Relaxed point defects in InTi5N4 (P63/mmc)

Each is one defect in a periodic cell, named by the atoms that it adds and removes. Nearby atoms may have rearranged, and its site needn't be the most stable one. Unless it was free, the lattice is the bulk crystal's, which may come from another functional.

One In vacancy (In17N72Ti90), relaxed in r2SCAN:
179
Lattice="-9.0579 0 0 4.529 -7.8444 0 0 0 28.7762" pbc="T T T"
Ti -3.019 -5.229 0.008
Ti 0 -5.234 0.011
Ti 3.019 -5.229 0.008
Ti -7.544 -2.613 0.011
Ti -4.529 -2.613 0.017
Ti -1.513 -2.613 0.011
Ti -6.037 -0.001 0.017
Ti -3.021 -0.001 0.017
Ti 0 0 0.008
N -3.019 -6.973 1.215
N 0 -6.972 1.217
N 3.019 -6.973 1.215
N -4.529 -4.358 1.215
N -1.507 -4.357 1.217
N 1.507 -4.357 1.217
N -6.039 -1.744 1.217
N -3.019 -1.744 1.217
N 0 -1.746 1.217
Ti -4.529 -6.101 2.454
Ti -1.506 -6.099 2.452
Ti 1.506 -6.099 2.452
Ti -6.042 -3.484 2.452
Ti -3.016 -3.484 2.452
Ti 0 -3.486 2.468
Ti -7.548 -0.876 2.452
Ti -4.529 -0.872 2.451
Ti -1.51 -0.876 2.452
N -1.521 -7.838 3.701
N 1.521 -7.838 3.701
N -3.015 -5.227 3.678
N 0 -5.229 3.691
N 3.015 -5.227 3.678
N -4.529 -2.628 3.701
N -1.509 -2.615 3.691
N 1.509 -2.615 3.691
N 0 -0.005 3.678
Ti -3.024 -6.97 4.761
Ti 0 -6.971 4.784
Ti 3.024 -6.97 4.761
Ti -4.529 -4.363 4.761
Ti -1.517 -4.363 4.78
Ti 1.517 -4.363 4.78
Ti -6.04 -1.744 4.784
Ti -3.018 -1.744 4.784
Ti 0 -1.734 4.78
In -1.622 -6.101 7.194
In 1.622 -6.101 7.194
In -5.983 -3.584 7.194
In -3.075 -3.584 7.194
In 0 -3.486 7.194
In -4.529 -0.872 7.194
In -7.605 -0.775 7.194
In -1.453 -0.775 7.194
Ti -3.024 -6.97 9.627
Ti 0 -6.971 9.605
Ti 3.024 -6.97 9.627
Ti -4.529 -4.363 9.627
Ti -1.517 -4.363 9.608
Ti 1.517 -4.363 9.608
Ti -6.04 -1.744 9.605
Ti -3.018 -1.744 9.605
Ti 0 -1.734 9.608
N -1.521 -7.838 10.687
N 1.521 -7.838 10.687
N -3.015 -5.227 10.71
N 0 -5.229 10.697
N 3.015 -5.227 10.71
N -4.529 -2.628 10.687
N -1.509 -2.615 10.697
N 1.509 -2.615 10.697
N 0 -0.005 10.71
Ti -4.529 -6.101 11.934
Ti -1.506 -6.099 11.936
Ti 1.506 -6.099 11.936
Ti -6.042 -3.484 11.936
Ti -3.016 -3.484 11.936
Ti 0 -3.486 11.921
Ti -7.548 -0.876 11.936
Ti -4.529 -0.872 11.937
Ti -1.51 -0.876 11.936
N -3.019 -6.973 13.174
N 0 -6.972 13.171
N 3.019 -6.973 13.174
N -4.529 -4.358 13.174
N -1.507 -4.357 13.171
N 1.507 -4.357 13.171
N -6.039 -1.744 13.171
N -3.019 -1.744 13.171
N 0 -1.746 13.171
Ti -3.019 -5.229 14.38
Ti 0 -5.234 14.377
Ti 3.019 -5.229 14.38
Ti -7.544 -2.613 14.377
Ti -4.529 -2.613 14.372
Ti -1.513 -2.613 14.377
Ti -6.037 -0.001 14.372
Ti -3.021 -0.001 14.372
Ti 0 0 14.38
N -4.529 -6.101 15.591
N -1.509 -6.102 15.592
N 1.509 -6.102 15.592
N -6.038 -3.486 15.592
N -3.019 -3.486 15.592
N 0 -3.486 15.59
N -7.548 -0.872 15.592
N -4.529 -0.872 15.59
N -1.51 -0.872 15.592
Ti -3.02 -6.973 16.832
Ti 0 -6.971 16.832
Ti 3.02 -6.973 16.832
Ti -4.529 -4.358 16.832
Ti -1.509 -4.357 16.834
Ti 1.509 -4.357 16.834
Ti -6.04 -1.744 16.832
Ti -3.018 -1.744 16.832
Ti 0 -1.744 16.834
N -3.019 -5.23 18.06
N 0 -5.229 18.06
N 3.019 -5.23 18.06
N -4.529 -2.615 18.06
N -1.509 -2.615 18.06
N 1.509 -2.615 18.06
N -6.039 0 18.06
N -3.019 0 18.06
N 0 0 18.06
Ti -4.529 -6.101 19.159
Ti -1.509 -6.101 19.158
Ti 1.509 -6.101 19.158
Ti -6.039 -3.486 19.158
Ti -3.019 -3.486 19.158
Ti 0 -3.486 19.159
Ti -7.548 -0.872 19.158
Ti -4.529 -0.872 19.157
Ti -1.51 -0.872 19.158
In -3.019 -6.973 21.582
In 0 -6.972 21.582
In 3.019 -6.973 21.582
In -4.529 -4.358 21.582
In -1.51 -4.358 21.582
In 1.51 -4.358 21.582
In -6.039 -1.743 21.582
In -3.019 -1.743 21.582
In 0 -1.743 21.582
Ti -4.529 -6.101 24.005
Ti -1.509 -6.101 24.006
Ti 1.509 -6.101 24.006
Ti -6.039 -3.486 24.006
Ti -3.019 -3.486 24.006
Ti 0 -3.486 24.005
Ti -7.548 -0.872 24.006
Ti -4.529 -0.872 24.007
Ti -1.51 -0.872 24.006
N -3.019 -5.23 25.104
N 0 -5.229 25.104
N 3.019 -5.23 25.104
N -4.529 -2.615 25.104
N -1.509 -2.615 25.104
N 1.509 -2.615 25.104
N -6.039 0 25.104
N -3.019 0 25.104
N 0 0 25.104
Ti -3.02 -6.973 26.333
Ti 0 -6.971 26.333
Ti 3.02 -6.973 26.333
Ti -4.529 -4.358 26.333
Ti -1.509 -4.357 26.33
Ti 1.509 -4.357 26.33
Ti -6.04 -1.744 26.333
Ti -3.018 -1.744 26.333
Ti 0 -1.744 26.33
N -4.529 -6.101 27.573
N -1.509 -6.102 27.572
N 1.509 -6.102 27.572
N -6.038 -3.486 27.572
N -3.019 -3.486 27.572
N 0 -3.486 27.574
N -7.548 -0.872 27.572
N -4.529 -0.872 27.575
N -1.51 -0.872 27.572
